Relaxed structures from a DFT study of a vacancy of Hf in free-standing monolayer 1T-HfSe2

They can include metastable forms and reference structures, such as a clean host or a free molecule. Learned potentials proposed many of the starting structures, and made any amorphous part.

A slab (Hf35Se72, charge -2, net moment 2 μB), relaxed in r2SCAN+rVV10:
107
Lattice="22.5286 0 0 -11.2643 19.5103 0 0 0 19" pbc="T T F"
Se 1.968 1.143 7.662
Se 5.708 1.085 7.777
Se -0.084 4.376 7.83
Se 3.79 4.404 7.779
Se 7.552 4.363 7.85
Se -7.519 17.252 7.828
Se 9.424 1.075 7.902
Se 11.294 4.34 7.924
Se -1.9 7.605 7.927
Se 1.864 7.619 7.896
Se 5.64 7.628 7.903
Se 9.402 7.614 7.924
Se 13.149 7.594 7.943
Se 16.892 7.593 7.95
Se -3.754 10.842 7.944
Se 15.018 10.838 7.948
Se -5.63 14.066 7.925
Se -3.736 17.32 7.894
Se 13.177 1.071 7.982
Se 15.034 4.323 7.972
Se 18.731 4.337 7.957
Se -0.002 10.853 7.951
Se 3.757 10.872 7.965
Se 7.512 10.881 7.981
Se 11.258 10.862 7.97
Se -1.868 14.086 7.95
Se 1.894 14.103 7.998
Se 13.117 14.06 7.955
Se 0.029 17.332 7.964
Se 16.957 1.044 8.073
Se 20.612 1.043 8.113
Se 5.64 14.133 8.052
Se 9.379 14.17 8.074
Se 3.793 17.332 8.052
Se 11.212 17.356 8.132
Se 7.527 17.353 8.157
Hf 3.645 0.03 9.207
Hf 1.845 3.15 9.216
Hf 5.603 3.238 9.325
Hf 7.462 -0.002 9.422
Hf 9.377 3.244 9.435
Hf 0 6.466 9.449
Hf 3.727 6.468 9.421
Hf 7.495 6.503 9.437
Hf -5.667 16.284 9.448
Hf 11.263 0.002 9.502
Hf -1.84 3.186 9.499
Hf 13.152 3.248 9.51
Hf -3.736 6.471 9.503
Hf 11.263 6.505 9.481
Hf 15.03 6.502 9.5
Hf -1.882 9.745 9.504
Hf 1.875 9.744 9.496
Hf -5.632 9.755 9.502
Hf 5.631 9.758 9.503
Hf 9.387 9.771 9.508
Hf 13.143 9.771 9.5
Hf -7.528 13.04 9.499
Hf -3.769 13.014 9.503
Hf 0 13.009 9.523
Hf -9.422 16.32 9.501
Hf -1.89 16.267 9.493
Hf 15.064 0.006 9.582
Hf 16.929 3.233 9.554
Hf 3.767 13.012 9.569
Hf 7.535 13.047 9.581
Hf 11.261 13.05 9.552
Hf 1.885 16.271 9.569
Hf 5.659 16.277 9.678
Hf 9.416 16.368 9.792
Hf 7.615 19.488 9.784
Se 3.737 2.157 10.843
Se 0.055 2.183 10.888
Se 1.882 5.346 10.93
Se -9.374 18.48 10.866
Se -5.698 18.472 10.926
Se 7.469 2.182 10.951
Se 11.234 2.182 11.04
Se 5.621 5.38 10.951
Se 9.369 5.411 11.006
Se -1.856 5.456 11.046
Se 3.749 8.633 11.023
Se 7.505 8.642 11.04
Se 0.003 8.652 11.033
Se -7.47 15.18 11.044
Se -3.772 15.192 11.031
Se -1.915 18.444 11.021
Se 14.999 2.195 11.109
Se 13.13 5.429 11.054
Se 16.893 5.447 11.078
Se -3.757 8.678 11.055
Se 11.264 8.662 11.053
Se 15.016 8.673 11.06
Se -5.632 11.924 11.054
Se -1.887 11.921 11.061
Se 1.86 11.901 11.081
Se 5.622 11.887 11.102
Se 9.398 11.896 11.107
Se 13.162 11.911 11.076
Se -0.031 15.175 11.08
Se 1.839 18.44 11.101
Se 18.782 2.26 11.171
Se 7.472 15.111 11.224
Se 11.347 15.138 11.172
Se 3.711 15.152 11.154
Se 5.557 18.431 11.222
Se 9.291 18.376 11.338

A slab (Hf35Se72, charge +1, net moment 1 μB), relaxed in HSE06:
107
Lattice="22.623 0 0 -11.3115 19.5921 0 0 0 19" pbc="T T F"
Se 2.057 1.185 7.381
Se 5.773 1.107 7.692
Se 3.848 4.442 7.692
Se -0.178 4.452 7.756
Se -7.541 17.208 7.754
Se -3.715 17.395 7.848
Se 9.472 1.088 7.918
Se 7.575 4.371 7.881
Se -1.946 7.659 7.908
Se 1.898 7.672 7.85
Se 5.681 7.654 7.92
Se -3.779 10.875 7.935
Se 0.024 10.915 7.914
Se -5.648 14.072 7.907
Se -1.844 14.15 7.913
Se 13.261 1.088 8.031
Se 11.332 4.354 7.987
Se 18.729 4.381 7.96
Se 9.439 7.632 7.988
Se 13.189 7.611 8.018
Se 16.926 7.62 7.972
Se 15.065 10.843 7.972
Se 3.816 10.934 7.958
Se 7.575 10.935 8.032
Se 13.161 14.024 7.959
Se 1.949 14.183 7.982
Se 0.069 17.424 7.957
Se 15.088 4.34 8.052
Se 11.304 10.892 8.053
Se 5.733 14.232 8.084
Se 3.884 17.435 8.083
Se 17.14 1.038 8.223
Se 9.472 14.319 8.224
Se 7.731 17.522 8.334
Se 21.106 1.081 8.598
Se 11.49 17.73 8.592
Hf 3.7 0.016 8.947
Hf 1.866 3.192 8.948
Hf 5.619 3.241 9.314
Hf 3.744 6.503 9.406
Hf 0.029 6.554 9.368
Hf -5.618 16.336 9.367
Hf -3.805 19.578 9.405
Hf 11.319 0.001 9.524
Hf 9.404 3.245 9.483
Hf -2.022 3.516 9.512
Hf 7.515 6.516 9.484
Hf -3.814 6.619 9.524
Hf -5.649 9.797 9.528
Hf -1.853 9.821 9.463
Hf 1.909 9.812 9.468
Hf 5.663 9.797 9.525
Hf -7.483 12.974 9.522
Hf -3.73 13.072 9.462
Hf 0.04 13.081 9.494
Hf -9.274 16.077 9.509
Hf -1.856 16.334 9.466
Hf 15.131 0.016 9.631
Hf 13.183 3.259 9.582
Hf 11.286 6.512 9.561
Hf 15.055 6.521 9.59
Hf 9.417 9.781 9.583
Hf 13.178 9.772 9.59
Hf 3.811 13.078 9.565
Hf 7.582 13.091 9.632
Hf 1.922 16.349 9.564
Hf 16.945 3.258 9.666
Hf 11.297 13.04 9.667
Hf 5.708 16.354 9.716
Hf 9.462 16.404 10.058
Hf 7.629 19.579 10.058
Se -0.158 1.861 10.412
Se -9.78 18.52 10.406
Se 3.585 2.066 10.677
Se 1.853 5.264 10.802
Se -5.824 18.559 10.801
Se 7.434 2.157 10.955
Se 5.589 5.354 10.956
Se 0.023 8.695 10.994
Se 3.751 8.653 11.015
Se -1.865 11.982 11.036
Se -3.767 15.26 10.993
Se -1.939 18.509 11.013
Se 11.257 2.169 11.091
Se 9.374 5.408 11.069
Se 13.171 5.442 11.139
Se 16.977 5.516 11.138
Se -1.832 5.56 11.074
Se -3.739 8.747 11.08
Se 7.51 8.659 11.093
Se 11.301 8.68 11.14
Se 15.104 8.717 11.119
Se 5.649 11.942 11.127
Se 13.269 11.94 11.138
Se -5.603 11.976 11.079
Se 1.889 11.961 11.065
Se -7.409 15.221 11.072
Se -0.006 15.243 11.063
Se 1.858 18.508 11.126
Se 15.047 2.196 11.191
Se 9.429 11.928 11.192
Se 3.757 15.227 11.162
Se 18.875 2.38 11.266
Se 7.486 15.161 11.334
Se 11.503 15.152 11.265
Se 5.565 18.49 11.333
Se 9.281 18.416 11.619

A slab (Hf35Se72, net moment 2 μB), relaxed in HSE06:
107
Lattice="22.623 0 0 -11.3115 19.5921 0 0 0 19" pbc="T T F"
Se 2.004 1.213 7.466
Se 5.749 1.103 7.679
Se 3.816 4.45 7.727
Se -0.14 4.423 7.775
Se 7.571 4.38 7.84
Se -7.564 17.237 7.764
Se -3.737 17.391 7.837
Se 9.454 1.082 7.88
Se 11.328 4.358 7.935
Se -1.929 7.64 7.901
Se 9.434 7.645 7.949
Se 16.943 7.611 7.946
Se 1.878 7.666 7.865
Se 5.673 7.673 7.905
Se -3.778 10.869 7.921
Se 0.009 10.903 7.919
Se -5.662 14.082 7.897
Se -1.862 14.141 7.907
Se 0.048 17.409 7.937
Se 13.236 1.078 7.984
Se 15.087 4.337 7.994
Se 18.773 4.358 7.957
Se 13.191 7.621 7.971
Se 3.795 10.931 7.961
Se 7.562 10.947 8.018
Se 11.298 10.905 8.024
Se 15.065 10.853 7.95
Se 13.145 14.06 7.957
Se 1.927 14.17 7.981
Se 17.061 1.04 8.134
Se 5.702 14.217 8.083
Se 3.855 17.411 8.066
Se 20.698 1.057 8.21
Se 9.45 14.321 8.205
Se 7.676 17.435 8.285
Se 11.454 17.807 8.596
Hf 3.681 0.049 8.973
Hf 1.834 3.182 9.081
Hf 5.613 3.258 9.286
Hf 9.401 3.25 9.432
Hf 0.004 6.519 9.405
Hf 3.737 6.5 9.401
Hf 7.518 6.528 9.448
Hf -5.649 16.349 9.368
Hf -3.81 19.587 9.381
Hf 11.314 0.004 9.487
Hf -1.895 3.281 9.498
Hf 13.191 3.259 9.524
Hf -3.763 6.517 9.498
Hf 11.295 6.516 9.509
Hf 15.074 6.521 9.529
Hf -5.637 9.762 9.5
Hf -1.873 9.798 9.47
Hf 1.893 9.797 9.476
Hf 5.651 9.795 9.517
Hf 13.181 9.782 9.549
Hf -7.496 12.982 9.504
Hf -3.752 13.067 9.457
Hf 0.02 13.068 9.493
Hf -9.315 16.132 9.508
Hf -1.88 16.333 9.453
Hf 15.125 0.013 9.6
Hf 16.974 3.256 9.595
Hf 9.417 9.794 9.551
Hf 3.795 13.075 9.57
Hf 7.565 13.092 9.625
Hf 11.288 13.064 9.64
Hf 1.898 16.345 9.554
Hf 5.683 16.359 9.72
Hf 18.949 0.003 9.917
Hf 9.427 16.429 10.035
Se -9.832 18.577 10.418
Se 3.683 2.071 10.719
Se 0.047 2.197 10.788
Se -5.816 18.57 10.803
Se 7.459 2.171 10.921
Se 1.878 5.337 10.866
Se 5.616 5.367 10.937
Se 11.259 2.179 11.041
Se 9.388 5.415 11.021
Se -1.85 5.512 11.041
Se 0.01 8.694 11.005
Se 3.758 8.668 11.017
Se -1.883 11.977 11.03
Se -3.781 15.259 10.982
Se -1.95 18.516 10.987
Se 15.045 2.207 11.135
Se 13.176 5.443 11.081
Se 16.97 5.49 11.098
Se -3.752 8.723 11.053
Se 7.521 8.662 11.066
Se 11.307 8.681 11.096
Se 15.1 8.704 11.081
Se 5.645 11.945 11.124
Se 13.257 11.942 11.111
Se -5.62 11.969 11.054
Se 1.871 11.96 11.067
Se -7.436 15.235 11.053
Se -0.027 15.243 11.054
Se 1.83 18.515 11.098
Se 18.863 2.333 11.223
Se 9.428 11.929 11.169
Se 3.731 15.225 11.164
Se 11.475 15.167 11.247
Se 7.481 15.165 11.328
Se 5.549 18.514 11.275
Se 9.262 18.468 11.534

A slab (Hf35Se72, charge -1, net moment 1 μB), relaxed in HSE06:
107
Lattice="22.623 0 0 -11.3115 19.5921 0 0 0 19" pbc="T T F"
Se 2.02 1.216 7.446
Se 5.759 1.104 7.682
Se 3.818 4.445 7.723
Se -0.138 4.418 7.771
Se 7.575 4.377 7.839
Se -7.56 17.242 7.759
Se -3.733 17.397 7.842
Se 9.458 1.083 7.887
Se 11.332 4.359 7.936
Se -1.928 7.643 7.898
Se 9.436 7.643 7.94
Se 16.937 7.626 7.944
Se 1.873 7.663 7.857
Se 5.672 7.668 7.893
Se -3.78 10.876 7.917
Se 0.005 10.907 7.913
Se 3.791 10.93 7.948
Se 15.058 10.868 7.945
Se -5.662 14.09 7.894
Se -1.864 14.149 7.906
Se 13.139 14.071 7.944
Se 0.049 17.415 7.941
Se 13.238 1.081 7.989
Se 15.089 4.34 7.994
Se 18.772 4.369 7.955
Se 13.191 7.624 7.968
Se 7.561 10.945 8.001
Se 11.299 10.909 8.014
Se 1.924 14.174 7.976
Se 17.065 1.039 8.138
Se 5.698 14.22 8.07
Se 3.854 17.417 8.063
Se 20.714 1.051 8.221
Se 9.45 14.321 8.193
Se 7.681 17.441 8.282
Se 11.45 17.807 8.587
Hf 3.682 0.056 8.968
Hf 1.83 3.178 9.077
Hf 5.614 3.258 9.287
Hf 9.404 3.251 9.436
Hf 0 6.515 9.404
Hf 3.731 6.497 9.391
Hf 7.516 6.528 9.439
Hf -5.648 16.355 9.367
Hf -3.809 19.588 9.391
Hf 11.317 0.006 9.494
Hf -1.89 3.27 9.495
Hf 13.196 3.26 9.527
Hf -3.759 6.51 9.495
Hf 11.297 6.516 9.505
Hf 15.077 6.525 9.526
Hf -5.635 9.76 9.496
Hf -1.878 9.797 9.464
Hf 1.89 9.793 9.464
Hf 5.647 9.794 9.498
Hf 9.415 9.793 9.535
Hf 13.18 9.786 9.542
Hf -7.498 12.984 9.496
Hf -3.754 13.071 9.452
Hf 0.02 13.066 9.487
Hf -9.316 16.135 9.495
Hf -1.878 16.334 9.458
Hf 15.13 0.016 9.602
Hf 16.98 3.258 9.588
Hf 3.794 13.073 9.557
Hf 7.564 13.094 9.605
Hf 11.283 13.069 9.629
Hf 1.9 16.346 9.553
Hf 5.683 16.36 9.707
Hf 18.954 0.006 9.918
Hf 9.423 16.434 10.029
Se -9.84 18.582 10.403
Se 3.679 2.07 10.714
Se 0.044 2.184 10.78
Se -5.815 18.568 10.804
Se 7.46 2.176 10.924
Se 1.877 5.334 10.856
Se 5.612 5.372 10.93
Se 11.262 2.182 11.044
Se 9.385 5.421 11.016
Se -1.859 5.519 11.037
Se -3.762 8.736 11.047
Se 0.008 8.695 10.997
Se 3.756 8.668 11.002
Se -5.63 11.984 11.048
Se -1.886 11.979 11.024
Se -7.446 15.249 11.049
Se -3.784 15.261 10.981
Se -1.947 18.516 10.992
Se 15.049 2.21 11.134
Se 13.174 5.448 11.078
Se 16.968 5.491 11.093
Se 7.516 8.665 11.051
Se 11.3 8.687 11.086
Se 15.094 8.71 11.075
Se 5.643 11.941 11.106
Se 13.252 11.948 11.101
Se 1.87 11.957 11.055
Se -0.025 15.241 11.051
Se 1.834 18.513 11.099
Se 18.864 2.331 11.222
Se 9.423 11.931 11.154
Se 3.733 15.22 11.153
Se 11.473 15.171 11.235
Se 7.474 15.156 11.313
Se 5.55 18.508 11.272
Se 9.24 18.45 11.554

A slab (Hf35Se72, charge -1, net moment 1 μB), relaxed in HSE06:
107
Lattice="22.623 0 0 -11.3115 19.5921 0 0 0 19" pbc="T T F"
Se 2.026 1.181 7.322
Se 5.77 1.098 7.629
Se 3.827 4.456 7.644
Se -0.209 4.456 7.743
Se -7.558 17.194 7.703
Se 7.568 4.371 7.826
Se 1.879 7.679 7.829
Se -3.716 17.386 7.798
Se 9.476 1.081 7.876
Se 11.334 4.351 7.945
Se 9.434 7.634 7.94
Se 16.923 7.614 7.948
Se -1.956 7.658 7.902
Se 5.666 7.665 7.886
Se 15.061 10.838 7.927
Se -3.781 10.872 7.911
Se 0.015 10.914 7.896
Se 3.805 10.945 7.95
Se 13.146 14.02 7.924
Se -5.651 14.066 7.866
Se -1.846 14.146 7.88
Se 0.076 17.42 7.939
Se 13.27 1.082 8.019
Se 15.092 4.329 8.047
Se 18.718 4.374 7.968
Se 13.19 7.608 7.986
Se 7.564 10.949 8.008
Se 11.294 10.898 8.021
Se 1.948 14.187 7.982
Se 5.724 14.25 8.096
Se 3.891 17.434 8.101
Se 9.459 14.345 8.236
Se 17.153 1.03 8.263
Se 7.732 17.534 8.392
Se 21.066 1.075 8.629
Se 11.458 17.717 8.607
Hf 3.682 0.016 8.872
Hf 1.853 3.184 8.89
Hf 5.611 3.241 9.247
Hf -5.628 16.331 9.317
Hf 9.4 3.245 9.432
Hf 3.732 6.504 9.374
Hf 7.509 6.519 9.434
Hf 0.017 6.554 9.36
Hf -3.741 13.068 9.43
Hf -1.866 16.329 9.433
Hf -3.813 19.574 9.35
Hf 11.311 0.001 9.497
Hf -2.034 3.522 9.526
Hf 11.283 6.515 9.521
Hf -3.826 6.627 9.52
Hf -5.657 9.797 9.5
Hf -1.867 9.821 9.451
Hf 1.895 9.814 9.456
Hf 5.655 9.797 9.501
Hf 9.414 9.779 9.545
Hf -7.487 12.967 9.48
Hf 0.027 13.079 9.477
Hf -9.281 16.071 9.476
Hf 15.123 0.02 9.646
Hf 13.175 3.265 9.562
Hf 15.051 6.527 9.569
Hf 13.177 9.773 9.55
Hf 11.292 13.039 9.642
Hf 3.8 13.074 9.566
Hf 7.578 13.089 9.628
Hf 1.91 16.349 9.563
Hf 16.937 3.263 9.681
Hf 5.698 16.353 9.752
Hf 9.456 16.41 10.11
Hf 7.626 19.577 10.129
Se -0.147 1.875 10.393
Se -9.756 18.519 10.372
Se 3.578 2.06 10.608
Se -5.842 18.564 10.736
Se 1.85 5.248 10.765
Se 7.42 2.159 10.896
Se 5.586 5.343 10.905
Se 9.362 5.405 11.017
Se 3.746 8.645 10.994
Se 0.016 8.696 10.981
Se -1.88 11.986 11.014
Se -7.408 15.22 11.032
Se -3.781 15.265 10.951
Se -1.96 18.512 10.976
Se 11.234 2.173 11.055
Se 13.156 5.447 11.117
Se 16.96 5.527 11.134
Se -1.837 5.574 11.078
Se 7.505 8.647 11.052
Se 11.295 8.679 11.105
Se 15.09 8.721 11.089
Se -3.752 8.756 11.074
Se 5.644 11.93 11.115
Se 13.266 11.935 11.099
Se -5.613 11.98 11.052
Se 1.876 11.961 11.06
Se -0.024 15.244 11.051
Se 1.833 18.513 11.119
Se 15.024 2.207 11.198
Se 9.43 11.914 11.173
Se 3.741 15.223 11.173
Se 18.866 2.399 11.297
Se 11.518 15.138 11.259
Se 7.482 15.139 11.357
Se 5.538 18.496 11.369
Se 9.283 18.413 11.678

A slab (Hf35Se72, charge -2), relaxed in HSE06:
107
Lattice="22.623 0 0 -11.3115 19.5921 0 0 0 19" pbc="T T F"
Se 2.012 1.256 7.564
Se 5.754 1.103 7.73
Se -0.076 4.39 7.84
Se 3.791 4.415 7.789
Se -7.546 17.26 7.783
Se 9.449 1.077 7.915
Se 7.572 4.366 7.858
Se 11.329 4.352 7.943
Se -1.907 7.631 7.916
Se 9.441 7.635 7.933
Se 16.947 7.621 7.945
Se 1.861 7.655 7.873
Se 5.681 7.667 7.885
Se -3.772 10.871 7.928
Se 0.002 10.903 7.925
Se 3.782 10.927 7.94
Se 15.066 10.866 7.946
Se -5.657 14.096 7.909
Se 13.149 14.075 7.937
Se -1.865 14.151 7.923
Se -3.734 17.402 7.873
Se 13.213 1.075 7.998
Se 20.567 1.1 8.003
Se 15.078 4.341 7.98
Se 18.805 4.365 7.956
Se 13.196 7.62 7.963
Se 7.563 10.94 7.979
Se 11.307 10.9 7.997
Se 1.913 14.174 7.98
Se 5.683 14.209 8.043
Se 0.038 17.414 7.961
Se 16.961 1.056 8.064
Se 9.456 14.3 8.147
Se 3.828 17.416 8.054
Se 7.664 17.378 8.187
Se 11.467 17.814 8.57
Hf 3.66 0.069 9.021
Hf 1.787 3.171 9.321
Hf 5.595 3.265 9.323
Hf 7.493 0.001 9.432
Hf 3.733 6.489 9.384
Hf 7.517 6.527 9.437
Hf -5.652 16.361 9.397
Hf 11.319 0.008 9.518
Hf -1.818 3.148 9.5
Hf 9.399 3.248 9.451
Hf 17.006 3.25 9.544
Hf 13.204 3.251 9.529
Hf -3.734 6.467 9.5
Hf -0.006 6.489 9.456
Hf 11.303 6.51 9.499
Hf 15.091 6.514 9.518
Hf -5.625 9.742 9.499
Hf -1.875 9.78 9.481
Hf 1.893 9.782 9.471
Hf 5.645 9.793 9.482
Hf 9.416 9.796 9.515
Hf 13.183 9.782 9.534
Hf -7.494 12.98 9.499
Hf -3.752 13.066 9.464
Hf 0.021 13.058 9.5
Hf 3.798 13.076 9.549
Hf -9.32 16.141 9.498
Hf -1.881 16.335 9.484
Hf 15.136 0.012 9.617
Hf 7.564 13.103 9.569
Hf 11.279 13.074 9.602
Hf 1.899 16.345 9.563
Hf 18.983 0.037 9.68
Hf 5.686 16.378 9.678
Hf 9.421 16.457 9.979
Se -9.854 18.568 10.422
Se 3.741 2.052 10.814
Se 1.916 5.431 10.937
Se 5.626 5.393 10.947
Se -5.802 18.552 10.853
Se 7.477 2.183 10.957
Se 0.074 2.328 10.997
Se 9.391 5.431 11.02
Se -1.873 5.489 11.044
Se 0.012 8.705 11.019
Se 3.773 8.687 11.002
Se 7.522 8.674 11.039
Se -1.886 11.974 11.036
Se -3.782 15.249 11.002
Se -1.944 18.511 11.021
Se 11.269 2.188 11.06
Se 15.062 2.215 11.127
Se 13.179 5.45 11.074
Se 16.967 5.467 11.083
Se -3.763 8.727 11.054
Se 11.3 8.691 11.076
Se 15.094 8.702 11.071
Se 5.654 11.947 11.086
Se 9.419 11.934 11.127
Se 13.244 11.947 11.089
Se -5.633 11.977 11.053
Se 1.878 11.957 11.057
Se -7.454 15.242 11.06
Se -0.022 15.233 11.066
Se 3.743 15.217 11.143
Se 1.83 18.506 11.115
Se 18.858 2.261 11.16
Se 11.449 15.165 11.216
Se 5.592 18.516 11.212
Se 7.479 15.16 11.271
Se 9.218 18.478 11.436

A slab (Hf35Se72, charge +2), relaxed in rev-vdW-DF2:
107
Lattice="22.4991 0 0 -11.2495 19.4848 0 0 0 19" pbc="T T F"
Se 1.979 1.003 7.64
Se -0.124 4.422 7.672
Se 3.834 4.366 7.677
Se 1.912 7.624 7.747
Se 5.705 1.054 7.83
Se 18.596 4.379 7.82
Se -1.94 7.634 7.774
Se -3.791 10.853 7.833
Se 0.016 10.87 7.789
Se -1.867 14.109 7.849
Se 7.524 4.314 7.892
Se 5.665 7.583 7.857
Se 16.799 7.598 7.864
Se 14.941 10.814 7.924
Se 3.807 10.859 7.854
Se -5.672 14.066 7.912
Se 1.928 14.12 7.877
Se -3.77 17.327 7.905
Se 0.037 17.349 7.923
Se 9.403 1.067 7.953
Se 13.196 1.074 7.998
Se 11.252 4.31 7.967
Se 14.976 4.31 7.971
Se 9.389 7.567 7.957
Se 13.094 7.566 7.964
Se 7.548 10.824 7.956
Se 11.239 10.832 8.036
Se 5.72 14.117 7.987
Se -7.691 17.15 8.017
Se 3.848 17.362 7.989
Se 17.013 1.045 8.052
Se 13.059 14.091 8.111
Se 9.438 14.138 8.168
Se 7.759 17.33 8.214
Se 20.992 1.108 8.465
Hf 1.882 3.206 9.009
Hf 3.716 0.042 9.235
Hf 0.022 6.549 9.256
Hf -1.853 9.783 9.348
Hf 5.613 3.243 9.393
Hf -2.02 3.571 9.377
Hf 3.715 6.462 9.359
Hf -3.807 6.625 9.399
Hf -5.628 9.758 9.446
Hf 1.88 9.762 9.362
Hf -3.731 12.998 9.413
Hf 0.014 13.006 9.398
Hf 7.462 -0.002 9.534
Hf 11.231 0.007 9.542
Hf 9.372 3.226 9.522
Hf 7.478 6.466 9.481
Hf 14.961 6.497 9.524
Hf 5.604 9.686 9.468
Hf 15.033 12.901 9.513
Hf 3.756 12.983 9.456
Hf -5.581 16.245 9.465
Hf -1.851 16.242 9.46
Hf 1.888 16.245 9.495
Hf 14.998 0.027 9.609
Hf 13.123 3.246 9.566
Hf 16.856 3.296 9.577
Hf 11.223 6.456 9.552
Hf 9.375 9.677 9.581
Hf 13.108 9.693 9.573
Hf 7.482 12.87 9.567
Hf 5.615 16.245 9.561
Hf 18.734 0.061 9.738
Hf 11.252 12.887 9.724
Se 11.477 18.297 9.711
Hf -9.219 16.004 9.881
Hf 9.242 16.008 9.984
Se -0.2 1.944 10.389
Se 3.569 2.182 10.831
Se 1.813 5.293 10.796
Se 0.006 8.667 10.906
Se 5.542 5.374 10.983
Se -1.838 5.56 10.978
Se 3.699 8.617 10.968
Se -3.714 8.71 10.995
Se -1.85 11.912 10.969
Se 1.871 11.898 10.985
Se -3.735 15.145 11.029
Se 0.011 15.138 11.031
Se -5.699 18.419 11.015
Se 7.411 2.177 11.051
Se 11.224 2.156 11.122
Se 18.786 2.322 11.13
Se 9.333 5.39 11.097
Se 13.13 5.413 11.127
Se 16.915 5.485 11.065
Se 7.441 8.608 11.084
Se 11.245 8.617 11.148
Se 15.046 8.657 11.085
Se -5.565 11.895 11.055
Se 5.583 11.866 11.084
Se 3.762 15.143 11.084
Se -1.872 18.378 11.075
Se 1.908 18.381 11.115
Se 15.009 2.186 11.153
Se 9.326 11.818 11.203
Se 13.204 11.832 11.177
Se -7.328 15.04 11.247
Se -9.165 18.335 11.237
Se 5.689 18.398 11.236
Se 7.372 15.04 11.333
Se 9.554 18.309 11.303
Se 11.301 15.011 11.36

A slab (Hf35Se72), relaxed in rev-vdW-DF2:
107
Lattice="22.4991 0 0 -11.2495 19.4848 0 0 0 19" pbc="T T F"
Se 2.002 1.152 7.301
Se 5.746 1.088 7.614
Se 3.819 4.426 7.616
Se -0.211 4.425 7.695
Se -7.519 17.081 7.694
Se 7.534 4.346 7.817
Se 1.882 7.632 7.793
Se -3.695 17.291 7.79
Se 9.427 1.076 7.867
Se 11.272 4.329 7.947
Se 18.607 4.337 7.935
Se -1.952 7.608 7.856
Se 5.649 7.619 7.87
Se 9.389 7.591 7.95
Se 16.822 7.568 7.936
Se -3.771 10.807 7.881
Se 14.969 10.776 7.937
Se 0.022 10.851 7.86
Se 3.796 10.882 7.923
Se 13.063 13.937 7.937
Se -5.633 13.982 7.855
Se -1.836 14.069 7.859
Se 0.078 17.323 7.919
Se 13.201 1.073 8.006
Se 15.004 4.307 8.032
Se 13.116 7.568 7.992
Se 11.236 10.833 8.036
Se 7.534 10.888 8.011
Se 1.942 14.105 7.951
Se 5.704 14.171 8.086
Se 3.88 17.33 8.083
Se 17.066 1.013 8.237
Se 9.414 14.265 8.242
Se 7.705 17.432 8.384
Se 20.941 1.04 8.602
Se 11.374 17.607 8.603
Hf 3.667 0.008 8.859
Hf 1.845 3.164 8.861
Hf 5.582 3.218 9.243
Hf 0.02 6.509 9.322
Hf -5.598 16.24 9.32
Hf 9.347 3.216 9.443
Hf 3.711 6.458 9.363
Hf 7.463 6.479 9.446
Hf -1.843 9.767 9.417
Hf 1.893 9.75 9.434
Hf -3.708 12.997 9.416
Hf -1.855 16.241 9.43
Hf -3.797 19.462 9.36
Hf -2.017 3.495 9.498
Hf 11.212 6.468 9.543
Hf -3.801 6.584 9.499
Hf -5.623 9.739 9.5
Hf 5.627 9.738 9.504
Hf -7.444 12.893 9.5
Hf 0.042 13.009 9.459
Hf -9.228 15.982 9.498
Hf 0.002 19.481 9.498
Hf 15.051 0.015 9.637
Hf 13.109 3.236 9.568
Hf 14.962 6.48 9.583
Hf 9.361 9.727 9.572
Hf 13.097 9.71 9.585
Hf 3.791 12.998 9.56
Hf 7.543 13.019 9.642
Hf 1.906 16.261 9.557
Hf 16.852 3.237 9.677
Hf 11.234 12.969 9.681
Hf 5.672 16.259 9.759
Hf 9.409 16.314 10.141
Hf 7.588 19.469 10.138
Se -0.123 1.867 10.393
Se -9.689 18.437 10.391
Se 3.549 2.043 10.617
Se 1.839 5.212 10.762
Se -5.812 18.464 10.76
Se 7.374 2.146 10.916
Se 5.55 5.304 10.918
Se 0.017 8.644 10.968
Se 3.72 8.589 10.995
Se -1.863 11.909 11.009
Se -3.75 15.171 10.966
Se -1.946 18.405 10.991
Se 11.177 2.154 11.08
Se 9.313 5.371 11.051
Se 13.091 5.407 11.141
Se -1.81 5.538 11.063
Se 16.887 5.494 11.143
Se 7.458 8.594 11.084
Se 11.233 8.625 11.143
Se -3.716 8.7 11.063
Se 15.026 8.669 11.119
Se -5.568 11.909 11.063
Se 1.864 11.887 11.055
Se 5.605 11.859 11.136
Se 13.207 11.87 11.145
Se -7.353 15.141 11.062
Se -0.019 15.149 11.052
Se 1.828 18.403 11.131
Se 14.95 2.186 11.207
Se 9.373 11.846 11.211
Se 3.719 15.133 11.185
Se 18.773 2.396 11.302
Se 11.467 15.054 11.305
Se 7.434 15.053 11.388
Se 5.507 18.391 11.384
Se 9.251 18.328 11.699
